Relaxed surfaces of Zr19N20 (R-3m)

Miller indices refer to the conventional cell with roughly a = 3.3 Å, c = 155.1 Å. A slab's termination, or an adsorbate's site, needn't be the most stable one. Unless it was free, the lattice is the bulk crystal's, which may come from another functional.

A (0001) slab (20 N and 19 Zr atoms), relaxed in r2SCAN:
39
Lattice="3.2559 0 0 -1.6279 2.8197 0 0 0 64.8447" pbc="T T F"
N 0 0 7.42
Zr 0 1.88 8.17
N 1.628 0.94 9.842
Zr 0 0 11.082
N 1.628 0.94 12.537
Zr 0 1.88 13.734
N 0 0 15.119
Zr 1.628 0.94 16.448
N 0 1.88 17.732
Zr 0 0 19.047
N 1.628 0.94 20.418
Zr 0 1.88 21.714
N 0 0 22.979
Zr 1.628 0.94 24.378
N 0 0 25.799
Zr 0 1.88 27.068
N 1.628 0.94 28.329
Zr 0 0 29.742
N 1.628 0.94 31.158
Zr 0 1.88 32.422
N 0 0 33.687
Zr 1.628 0.94 35.103
N 0 0 36.516
Zr 0 1.88 37.776
N 1.628 0.94 39.046
Zr 0 0 40.466
N 1.628 0.94 41.866
Zr 0 1.88 43.131
N 0 0 44.427
Zr 1.628 0.94 45.797
N 0 1.88 47.113
Zr 0 0 48.397
N 1.628 0.94 49.726
Zr 0 1.88 51.11
N 0 0 52.308
Zr 1.628 0.94 53.763
N 0 0 55.002
Zr 0 1.88 56.675
N 1.628 0.94 57.425
